Relaxed structures: Cmcm HfSi2(010) on P42/nmc HfO2(101)

5 cells of HfSi2(010) on 3 of HfO2(101), with [001] along [010]; the film is strained by +3.0% and −2.0% in the plane and −0.4% along its normal. The learned potential PET-MAD placed the film on the substrate, for up to three pairs of terminations. DFT then relaxed up to 6 Å on each side of the interface, with the rest of the substrate held and the rest of the film rigid, and the same atoms of each slab alone.

The interface (62 Hf, 84 O and 40 Si atoms), relaxed in r2SCAN+rVV10:
186
Lattice="3.5642 0 0 0 18.7949 0 0 0 48" pbc="T T F"
O 1.766 5.683 7.128
O 1.766 11.947 7.128
O 1.766 18.212 7.128
O 0 2.238 7.332
O 0 8.503 7.332
O 0 14.768 7.332
Hf 1.776 1.302 7.963
Hf 1.776 7.567 7.963
Hf 1.776 13.832 7.963
Hf 0.012 4.524 8.059
Hf 0.012 10.789 8.059
Hf 0.012 17.054 8.059
O 1.786 3.644 8.644
O 1.786 9.909 8.644
O 1.786 16.174 8.644
O 3.558 0.114 8.888
O 3.558 6.379 8.888
O 3.558 12.644 8.888
O 1.778 1.509 10.03
O 1.778 7.774 10.03
O 1.778 14.039 10.03
O 0.002 4.261 10.293
O 0.002 10.526 10.293
O 0.002 16.791 10.293
Hf 0.001 0.277 10.933
Hf 1.781 3.38 10.889
Hf 0.001 6.542 10.933
Hf 1.781 9.645 10.889
Hf 0.001 12.807 10.933
Hf 1.781 15.91 10.889
O 1.782 5.679 11.516
O 1.782 11.944 11.516
O 1.782 18.209 11.516
O 0 2.149 11.783
O 0 8.414 11.783
O 0 14.679 11.783
O 1.782 3.565 12.973
O 1.782 9.83 12.973
O 1.782 16.095 12.973
O 0 0.022 13.257
O 0 6.287 13.257
O 0 12.552 13.257
Hf 0 2.3 13.848
Hf 1.782 5.433 13.848
Hf 0 8.565 13.848
Hf 1.782 11.698 13.848
Hf 0 14.83 13.848
Hf 1.782 17.963 13.848
O 1.782 1.446 14.438
O 1.782 7.711 14.438
O 1.782 13.976 14.438
O 0 4.168 14.723
O 0 10.433 14.723
O 0 16.698 14.723
O 1.782 5.593 15.904
O 1.782 11.858 15.904
O 1.782 18.123 15.904
O 0 2.05 16.188
O 0 8.315 16.188
O 0 14.579 16.188
Hf 1.782 1.196 16.779
Hf 0 4.328 16.779
Hf 1.782 7.461 16.779
Hf 0 10.593 16.779
Hf 1.782 13.726 16.779
Hf 0 16.858 16.779
O 1.782 3.474 17.37
O 1.782 9.739 17.37
O 1.782 16.004 17.37
O 0 6.196 17.654
O 0 12.461 17.654
O 0 18.726 17.654
O 1.782 1.356 18.835
O 1.782 7.621 18.835
O 1.782 13.886 18.835
O 0 4.077 19.119
O 0 10.342 19.119
O 0 16.607 19.119
Hf 0 0.091 19.71
Hf 1.782 3.223 19.71
Hf 0 6.356 19.71
Hf 1.782 9.488 19.71
Hf 0 12.621 19.71
Hf 1.782 15.753 19.71
O 1.782 5.502 20.301
O 1.782 11.767 20.301
O 1.782 18.032 20.301
O 0 1.959 20.585
O 0 8.224 20.585
O 0 14.489 20.585
O 1.73 3.39 21.774
O 1.752 9.66 21.774
O 1.746 15.961 21.8
O 0.01 12.407 22.018
O 3.539 5.996 22.078
O 0.078 18.567 22.152
Hf 0.152 2.047 22.636
Hf 3.529 8.453 22.587
Hf 0.065 14.611 22.631
Hf 1.759 5.221 22.704
Hf 1.782 11.619 22.685
Hf 1.869 17.765 22.801
O 1.75 7.473 23.156
O 1.841 13.782 23.166
O 1.93 1.248 23.263
O 3.504 10.347 23.42
O 3.496 3.853 23.642
O 3.47 16.361 23.744
O 3.498 8.202 24.707
O 1.58 5.441 24.848
O 1.639 11.721 24.755
O 1.575 17.96 24.822
O 0.324 1.726 25.2
O 0.214 14.159 25.264
Hf 1.736 7.427 25.397
Hf 3.558 10.319 25.433
Hf 0.481 3.852 25.643
Hf 0.317 16.464 25.757
Hf 2.153 0.92 25.852
O 1.725 9.444 26.045
Hf 2.051 13.433 26.02
O 2.216 3.197 26.329
O 2.086 15.63 26.45
O 3.181 11.786 26.729
O 3.208 18.181 26.704
O 3.124 6.99 26.8
Hf 2.65 3.618 28.533
Hf 2.788 7.418 28.709
Hf 2.746 11.306 28.702
Hf 2.631 15.075 28.716
Hf 2.73 18.63 28.73
Si 0.914 1.72 28.813
Si 0.917 13.218 29.003
Si 0.93 5.484 29.269
Si 0.961 9.37 29.272
Si 0.902 16.838 29.384
Si 2.681 1.833 30.636
Si 2.682 13.121 30.749
Si 2.712 5.559 30.891
Si 2.726 9.351 30.925
Si 2.686 16.857 30.979
Hf 0.916 3.68 31.607
Hf 0.928 7.459 31.643
Hf 0.9 14.973 31.642
Hf 0.903 18.772 31.632
Hf 0.92 11.228 31.654
Si 0.914 1.823 33.707
Si 2.696 3.702 33.737
Si 0.914 5.582 33.707
Si 2.696 7.461 33.737
Si 0.914 9.341 33.707
Si 2.696 11.22 33.737
Si 0.914 13.1 33.707
Si 2.696 14.979 33.737
Si 0.914 16.859 33.707
Si 2.696 18.738 33.737
Hf 2.696 1.822 35.822
Hf 2.696 5.581 35.822
Hf 2.696 9.34 35.822
Hf 2.696 13.099 35.822
Hf 2.696 16.858 35.822
Si 0.914 3.701 36.554
Si 0.914 7.46 36.554
Si 0.914 11.219 36.554
Si 0.914 14.978 36.554
Si 0.914 18.737 36.554
Si 2.697 3.7 38.161
Si 2.697 7.459 38.161
Si 2.697 11.218 38.161
Si 2.697 14.977 38.161
Si 2.697 18.736 38.161
Hf 0.914 1.82 38.767
Hf 0.914 5.579 38.767
Hf 0.914 9.338 38.767
Hf 0.914 13.097 38.767
Hf 0.914 16.856 38.767
Si 2.694 1.821 40.929
Si 0.915 3.707 40.901
Si 2.694 5.58 40.929
Si 0.915 7.466 40.901
Si 2.694 9.339 40.929
Si 0.915 11.225 40.901
Si 2.694 13.098 40.929
Si 0.915 14.984 40.901
Si 2.694 16.857 40.929
Si 0.915 18.743 40.901

The strained slab of Cmcm HfSi2(010) alone (20 Hf and 40 Si atoms), relaxed in r2SCAN+rVV10:
60
Lattice="3.5642 0 0 0 18.7949 0 0 0 25.6" pbc="T T F"
Hf 2.546 3.691 6.717
Hf 2.546 7.45 6.718
Hf 2.546 11.209 6.717
Hf 2.546 14.968 6.717
Hf 2.546 18.727 6.718
Si 0.764 1.812 6.81
Si 0.764 5.571 6.81
Si 0.764 9.329 6.813
Si 0.764 13.088 6.808
Si 0.764 16.848 6.812
Si 2.546 1.812 8.68
Si 2.546 5.571 8.68
Si 2.546 9.33 8.681
Si 2.546 13.089 8.679
Si 2.546 16.848 8.68
Hf 0.764 3.691 9.551
Hf 0.764 7.45 9.551
Hf 0.764 11.209 9.551
Hf 0.764 14.968 9.551
Hf 0.764 18.727 9.551
Si 0.764 1.812 11.621
Si 0.764 5.571 11.621
Si 0.764 9.33 11.621
Si 0.764 13.089 11.621
Si 0.764 16.848 11.621
Si 2.546 3.691 11.651
Si 2.546 7.45 11.651
Si 2.546 11.209 11.651
Si 2.546 14.968 11.651
Si 2.546 18.727 11.651
Hf 2.546 1.812 13.736
Hf 2.546 5.571 13.736
Hf 2.546 9.33 13.736
Hf 2.546 13.089 13.736
Hf 2.546 16.848 13.736
Si 0.764 3.691 14.468
Si 0.764 7.45 14.468
Si 0.764 11.209 14.468
Si 0.764 14.968 14.468
Si 0.764 18.727 14.468
Si 2.547 3.689 16.076
Si 2.547 7.448 16.076
Si 2.547 11.207 16.076
Si 2.547 14.966 16.076
Si 2.547 18.725 16.076
Hf 0.764 1.81 16.681
Hf 0.764 5.568 16.681
Hf 0.764 9.328 16.681
Hf 0.764 13.086 16.681
Hf 0.764 16.846 16.681
Si 2.543 1.811 18.843
Si 0.764 3.696 18.815
Si 2.543 5.57 18.843
Si 0.764 7.455 18.815
Si 2.543 9.329 18.843
Si 0.764 11.214 18.815
Si 2.543 13.088 18.843
Si 0.764 14.973 18.815
Si 2.543 16.847 18.843
Si 0.764 18.732 18.815

The interface (62 Hf, 84 O and 40 Si atoms), relaxed in r2SCAN+rVV10:
186
Lattice="3.5642 0 0 0 18.7949 0 0 0 48" pbc="T T F"
O 1.766 5.683 7.083
O 1.766 11.947 7.083
O 1.766 18.212 7.083
O 0 2.238 7.286
O 0 8.503 7.286
O 0 14.768 7.286
Hf 1.776 1.302 7.917
Hf 1.776 7.567 7.917
Hf 1.776 13.832 7.917
Hf 0.012 4.524 8.014
Hf 0.012 10.789 8.014
Hf 0.012 17.054 8.014
O 1.786 3.644 8.598
O 1.786 9.909 8.598
O 1.786 16.174 8.598
O 3.558 0.114 8.842
O 3.558 6.379 8.842
O 3.558 12.644 8.842
O 1.778 1.509 9.985
O 1.778 7.774 9.985
O 1.778 14.039 9.985
O 0.002 4.261 10.247
O 0.002 10.526 10.247
O 0.002 16.791 10.247
Hf 1.781 3.38 10.843
Hf 1.781 9.645 10.843
Hf 1.781 15.91 10.843
Hf 0.001 0.277 10.887
Hf 0.001 6.542 10.887
Hf 0.001 12.807 10.887
O 1.782 5.679 11.47
O 1.782 11.944 11.47
O 1.782 18.209 11.47
O 0 2.149 11.737
O 0 8.414 11.737
O 0 14.679 11.737
O 1.782 3.565 12.927
O 1.782 9.83 12.927
O 1.782 16.095 12.927
O 0 0.022 13.211
O 0 6.287 13.211
O 0 12.552 13.211
Hf 0 2.3 13.802
Hf 1.782 5.433 13.802
Hf 0 8.565 13.802
Hf 1.782 11.698 13.802
Hf 0 14.83 13.802
Hf 1.782 17.963 13.802
O 1.782 1.446 14.393
O 1.782 7.711 14.393
O 1.782 13.976 14.393
O 0 4.168 14.677
O 0 10.433 14.677
O 0 16.698 14.677
O 1.782 5.593 15.858
O 1.782 11.858 15.858
O 1.782 18.123 15.858
O 0 2.05 16.142
O 0 8.315 16.142
O 0 14.579 16.142
Hf 1.782 1.196 16.733
Hf 0 4.328 16.733
Hf 1.782 7.461 16.733
Hf 0 10.593 16.733
Hf 1.782 13.726 16.733
Hf 0 16.858 16.733
O 1.782 3.474 17.324
O 1.782 9.739 17.324
O 1.782 16.004 17.324
O 0 6.196 17.608
O 0 12.461 17.608
O 0 18.726 17.608
O 1.782 1.356 18.79
O 1.782 7.621 18.79
O 1.782 13.886 18.79
O 0 4.077 19.074
O 0 10.342 19.074
O 0 16.607 19.074
Hf 0 0.091 19.664
Hf 1.782 3.223 19.664
Hf 0 6.356 19.664
Hf 1.782 9.488 19.664
Hf 0 12.621 19.664
Hf 1.782 15.753 19.664
O 1.782 5.502 20.255
O 1.782 11.767 20.255
O 1.782 18.032 20.255
O 0 1.959 20.539
O 0 8.224 20.539
O 0 14.489 20.539
O 1.826 3.401 21.709
O 1.821 9.645 21.724
O 1.725 15.94 21.741
O 3.549 6.118 22.038
O 3.543 12.314 21.998
O 0.024 18.601 22.012
Hf 0.094 2.047 22.583
Hf 1.763 5.229 22.592
Hf 3.485 8.36 22.588
Hf 1.752 11.528 22.597
Hf 3.505 14.677 22.603
Hf 1.802 17.818 22.682
O 1.875 1.238 23.105
O 1.726 13.769 23.126
O 1.709 7.567 23.264
O 0.113 3.937 23.467
O 0.083 10.181 23.531
O 3.414 16.51 23.553
O 1.925 5.414 24.639
O 1.923 11.683 24.656
O 1.515 18.049 24.723
O 3.503 14.248 24.858
O 0.173 1.773 24.977
O 3.438 8.05 25.053
Hf 0.258 4 25.47
Hf 3.391 10.403 25.526
Hf 1.689 13.594 25.532
Hf 1.616 7.223 25.564
Hf 3.495 16.69 25.592
Hf 1.984 1.047 25.793
O 1.711 15.709 25.974
O 2.046 3.273 26.136
O 1.611 9.521 26.203
O 0.261 12.188 26.503
O 0.366 5.787 26.56
O 2.994 18.302 26.707
Si 1.039 9.117 28.005
Si 0.862 12.669 28.141
Si 0.867 1.547 28.325
Si 0.812 5.401 28.257
Si 0.854 16.434 28.774
Hf 2.668 18.405 28.918
Hf 2.627 3.435 29.029
Hf 2.629 7.228 29.107
Hf 2.638 14.522 29.093
Hf 2.725 10.869 29.187
Si 2.647 1.5 31.094
Si 2.64 5.276 31.139
Si 2.67 16.531 31.131
Si 0.863 18.411 31.147
Si 0.863 3.395 31.165
Si 0.875 7.154 31.201
Si 2.678 9.009 31.174
Si 0.904 10.879 31.232
Si 2.655 12.759 31.172
Si 0.872 14.613 31.203
Hf 0.874 1.493 33.288
Hf 0.874 5.252 33.288
Hf 0.874 9.011 33.288
Hf 0.874 12.77 33.288
Hf 0.874 16.529 33.288
Si 2.656 3.372 34.02
Si 2.656 7.131 34.02
Si 2.656 10.89 34.02
Si 2.656 14.649 34.02
Si 2.656 18.408 34.02
Si 0.874 3.372 35.594
Si 0.874 7.131 35.594
Si 0.874 10.89 35.594
Si 0.874 14.649 35.594
Si 0.874 18.408 35.594
Hf 2.657 1.493 36.327
Hf 2.657 5.252 36.327
Hf 2.657 9.011 36.327
Hf 2.657 12.77 36.327
Hf 2.657 16.529 36.327
Si 2.654 3.376 38.418
Si 2.654 7.134 38.418
Si 2.654 10.893 38.418
Si 2.654 14.652 38.418
Si 2.654 18.412 38.418
Si 0.873 1.495 38.461
Si 0.873 5.254 38.461
Si 0.873 9.013 38.461
Si 0.873 12.772 38.461
Si 0.873 16.531 38.461
Hf 0.873 3.37 40.507
Hf 0.873 7.129 40.507
Hf 0.873 10.888 40.507
Hf 0.873 14.647 40.507
Hf 0.873 18.406 40.507
Si 2.656 1.491 41.195
Si 2.656 5.249 41.195
Si 2.656 9.008 41.195
Si 2.656 12.768 41.195
Si 2.656 16.526 41.195

The strained slab of Cmcm HfSi2(010) alone (20 Hf and 40 Si atoms), relaxed in r2SCAN+rVV10:
60
Lattice="3.5642 0 0 0 18.7949 0 0 0 25.92" pbc="T T F"
Si 0.731 1.746 6.692
Si 0.731 5.505 6.692
Si 0.731 9.264 6.692
Si 0.731 13.023 6.691
Si 0.731 16.782 6.692
Hf 2.513 3.625 7.257
Hf 2.513 7.384 7.257
Hf 2.513 11.143 7.257
Hf 2.513 14.902 7.258
Hf 2.513 18.661 7.258
Si 2.513 1.746 9.321
Si 2.513 5.505 9.321
Si 2.513 9.264 9.321
Si 2.513 13.023 9.321
Si 2.513 16.782 9.321
Si 0.731 3.625 9.36
Si 0.731 7.384 9.36
Si 0.731 11.143 9.36
Si 0.731 14.902 9.36
Si 0.731 18.661 9.36
Hf 0.731 1.746 11.443
Hf 0.731 5.505 11.443
Hf 0.731 9.264 11.443
Hf 0.731 13.023 11.443
Hf 0.731 16.782 11.443
Si 2.513 3.625 12.174
Si 2.513 7.384 12.174
Si 2.513 11.143 12.174
Si 2.513 14.902 12.174
Si 2.513 18.661 12.174
Si 0.731 3.625 13.749
Si 0.731 7.384 13.749
Si 0.731 11.143 13.749
Si 0.731 14.902 13.749
Si 0.731 18.661 13.749
Hf 2.513 1.746 14.481
Hf 2.513 5.505 14.481
Hf 2.513 9.264 14.481
Hf 2.513 13.023 14.481
Hf 2.513 16.782 14.481
Si 0.729 1.748 16.615
Si 2.51 3.628 16.572
Si 0.729 5.507 16.615
Si 2.51 7.387 16.572
Si 0.729 9.266 16.615
Si 2.51 11.146 16.572
Si 0.729 13.025 16.615
Si 2.51 14.905 16.572
Si 0.729 16.784 16.615
Si 2.51 18.664 16.572
Hf 0.729 3.623 18.661
Hf 0.729 7.382 18.661
Hf 0.729 11.141 18.661
Hf 0.729 14.9 18.661
Hf 0.729 18.659 18.661
Si 2.512 1.744 19.35
Si 2.512 5.502 19.35
Si 2.512 9.261 19.35
Si 2.512 13.02 19.35
Si 2.512 16.779 19.35

The interface (62 Hf, 84 O and 40 Si atoms), relaxed in r2SCAN+rVV10:
186
Lattice="3.5642 0 0 0 18.7949 0 0 0 48" pbc="T T F"
O 1.766 5.683 7.275
O 1.766 11.947 7.275
O 1.766 18.212 7.275
O 0 2.238 7.478
O 0 8.503 7.478
O 0 14.768 7.478
Hf 1.776 1.302 8.109
Hf 1.776 7.567 8.109
Hf 1.776 13.832 8.109
Hf 0.012 4.524 8.206
Hf 0.012 10.789 8.206
Hf 0.012 17.054 8.206
O 1.786 3.644 8.79
O 1.786 9.909 8.79
O 1.786 16.174 8.79
O 3.558 0.114 9.035
O 3.558 6.379 9.035
O 3.558 12.644 9.035
O 1.778 1.509 10.177
O 1.778 7.774 10.177
O 1.778 14.039 10.177
O 0.002 4.261 10.439
O 0.002 10.526 10.439
O 0.002 16.791 10.439
Hf 1.781 3.38 11.035
Hf 1.781 9.645 11.035
Hf 1.781 15.91 11.035
Hf 0.001 0.277 11.079
Hf 0.001 6.542 11.079
Hf 0.001 12.807 11.079
O 1.782 5.679 11.662
O 1.782 11.944 11.662
O 1.782 18.209 11.662
O 0 2.149 11.929
O 0 8.414 11.929
O 0 14.679 11.929
O 1.782 3.565 13.119
O 1.782 9.83 13.119
O 1.782 16.095 13.119
O 0 0.022 13.403
O 0 6.287 13.403
O 0 12.552 13.403
Hf 0 2.3 13.994
Hf 1.782 5.433 13.994
Hf 0 8.565 13.994
Hf 1.782 11.698 13.994
Hf 0 14.83 13.994
Hf 1.782 17.963 13.994
O 1.782 1.446 14.585
O 1.782 7.711 14.585
O 1.782 13.976 14.585
O 0 4.168 14.869
O 0 10.433 14.869
O 0 16.698 14.869
O 1.782 5.593 16.05
O 1.782 11.858 16.05
O 1.782 18.123 16.05
O 0 2.05 16.335
O 0 8.315 16.335
O 0 14.579 16.335
Hf 1.782 1.196 16.925
Hf 0 4.328 16.925
Hf 1.782 7.461 16.925
Hf 0 10.593 16.925
Hf 1.782 13.726 16.925
Hf 0 16.858 16.925
O 1.782 3.474 17.516
O 1.782 9.739 17.516
O 1.782 16.004 17.516
O 0 6.196 17.8
O 0 12.461 17.8
O 0 18.726 17.8
O 1.782 1.356 18.982
O 1.782 7.621 18.982
O 1.782 13.886 18.982
O 0 4.077 19.266
O 0 10.342 19.266
O 0 16.607 19.266
Hf 0 0.091 19.856
Hf 1.782 3.223 19.856
Hf 0 6.356 19.856
Hf 1.782 9.488 19.856
Hf 0 12.621 19.856
Hf 1.782 15.753 19.856
O 1.782 5.502 20.447
O 1.782 11.767 20.447
O 1.782 18.032 20.447
O 0 1.959 20.731
O 0 8.224 20.731
O 0 14.489 20.731
O 1.782 3.38 21.911
O 1.782 15.902 21.887
O 1.783 9.668 21.951
O 3.563 6.089 22.131
O 0.001 12.267 22.238
O 3.564 18.715 22.248
Hf 1.781 17.726 22.721
Hf 0 2.174 22.78
Hf 1.781 5.32 22.771
Hf 3.563 8.363 22.81
Hf 0.001 14.579 22.791
Hf 1.782 11.503 22.905
O 1.782 7.455 23.261
O 1.783 13.727 23.273
O 1.782 1.428 23.569
O 0 4.085 23.606
O 0.001 16.493 23.58
O 0 10.185 23.832
O 1.783 17.972 24.721
O 1.782 5.332 24.955
O 1.782 11.754 25.022
O 0.001 14.198 25.016
O 3.563 7.664 25.08
O 0 2.202 25.317
Hf 3.564 4.202 25.625
Hf 0.001 16.782 25.612
Hf 1.782 0.939 25.719
Hf 1.785 13.697 25.839
Hf 1.781 7.293 25.928
O 1.78 9.395 25.926
Hf 3.561 10.487 25.857
O 1.784 15.798 25.877
O 0 18.719 26.179
O 1.782 3.552 26.805
O 3.559 12.485 26.896
O 3.564 5.808 26.971
Si 1.782 3.103 28.446
Si 0.017 12.74 28.602
Si 1.78 14.685 28.638
Si 0.002 16.521 28.621
Si 1.783 18.337 28.616
Si 0 1.441 28.656
Si 0.002 5.65 28.663
Si 1.783 7.491 28.737
Si 0.002 9.278 28.656
Si 1.783 10.978 28.883
Hf 0 3.548 30.53
Hf 3.564 7.312 30.797
Hf 3.563 14.721 30.77
Hf 0 18.5 30.754
Hf 3.563 10.989 30.92
Si 1.782 1.665 31.402
Si 1.782 5.382 31.43
Si 1.781 12.875 31.515
Si 1.782 16.617 31.469
Si 1.781 9.133 31.565
Si 3.564 1.626 33.006
Si 3.564 5.348 33.024
Si 3.563 12.892 33.12
Si 3.564 16.638 33.072
Si 3.563 9.118 33.163
Hf 1.782 3.486 33.793
Hf 1.782 7.245 33.793
Hf 1.782 11.004 33.793
Hf 1.782 14.763 33.793
Hf 1.782 18.522 33.793
Si 1.782 1.607 35.878
Si 0 3.486 35.908
Si 1.782 5.366 35.878
Si 0 7.245 35.908
Si 1.782 9.125 35.878
Si 0 11.004 35.908
Si 1.782 12.884 35.878
Si 0 14.763 35.908
Si 1.782 16.643 35.878
Si 0 18.522 35.908
Hf 3.563 1.603 37.962
Hf 3.563 5.362 37.962
Hf 3.563 9.121 37.962
Hf 3.563 12.88 37.962
Hf 3.563 16.639 37.962
Si 1.78 3.482 38.796
Si 1.78 7.241 38.796
Si 1.78 11 38.796
Si 1.78 14.759 38.796
Si 1.78 18.518 38.796
Si 3.56 3.483 40.59
Si 3.56 7.242 40.59
Si 3.56 11.001 40.59
Si 3.56 14.76 40.59
Si 3.56 18.519 40.59
Hf 1.778 1.604 40.772
Hf 1.778 5.363 40.772
Hf 1.778 9.122 40.772
Hf 1.778 12.881 40.772
Hf 1.778 16.64 40.772

The strained slab of Cmcm HfSi2(010) alone (20 Hf and 40 Si atoms), relaxed in r2SCAN+rVV10:
60
Lattice="3.5642 0 0 0 18.7949 0 0 0 25.6" pbc="T T F"
Si 0 1.626 6.69
Si 1.782 3.506 6.67
Si 0.001 5.385 6.69
Si 1.782 7.264 6.67
Si 0 9.144 6.69
Si 1.782 11.024 6.671
Si 0.001 12.903 6.69
Si 1.782 14.783 6.671
Si 0 16.662 6.69
Si 1.782 18.542 6.671
Hf 0 3.506 8.896
Hf 0 7.265 8.896
Hf 0 11.024 8.896
Hf 0 14.783 8.896
Hf 0 18.542 8.896
Si 1.782 1.626 9.491
Si 1.782 5.385 9.49
Si 1.782 9.144 9.491
Si 1.782 12.903 9.491
Si 1.782 16.662 9.491
Si 0 1.626 11.12
Si 0 5.385 11.12
Si 0 9.144 11.12
Si 0 12.903 11.12
Si 0 16.662 11.12
Hf 1.782 3.506 11.864
Hf 1.782 7.264 11.864
Hf 1.782 11.023 11.864
Hf 1.782 14.782 11.864
Hf 1.782 18.541 11.864
Si 1.782 1.626 13.948
Si 1.782 5.385 13.948
Si 1.782 9.144 13.948
Si 1.782 12.903 13.948
Si 1.782 16.662 13.948
Si 0 3.505 13.979
Si 0 7.264 13.979
Si 0 11.023 13.979
Si 0 14.782 13.979
Si 0 18.541 13.979
Hf 3.563 1.622 16.032
Hf 3.563 5.381 16.032
Hf 3.563 9.14 16.032
Hf 3.563 12.899 16.032
Hf 3.563 16.658 16.032
Si 1.781 3.501 16.867
Si 1.781 7.26 16.867
Si 1.781 11.019 16.867
Si 1.781 14.778 16.867
Si 1.781 18.537 16.867
Si 3.561 3.502 18.661
Si 3.561 7.261 18.661
Si 3.561 11.02 18.661
Si 3.561 14.779 18.661
Si 3.561 18.538 18.661
Hf 1.778 1.623 18.842
Hf 1.778 5.382 18.842
Hf 1.778 9.141 18.842
Hf 1.778 12.9 18.842
Hf 1.778 16.659 18.842
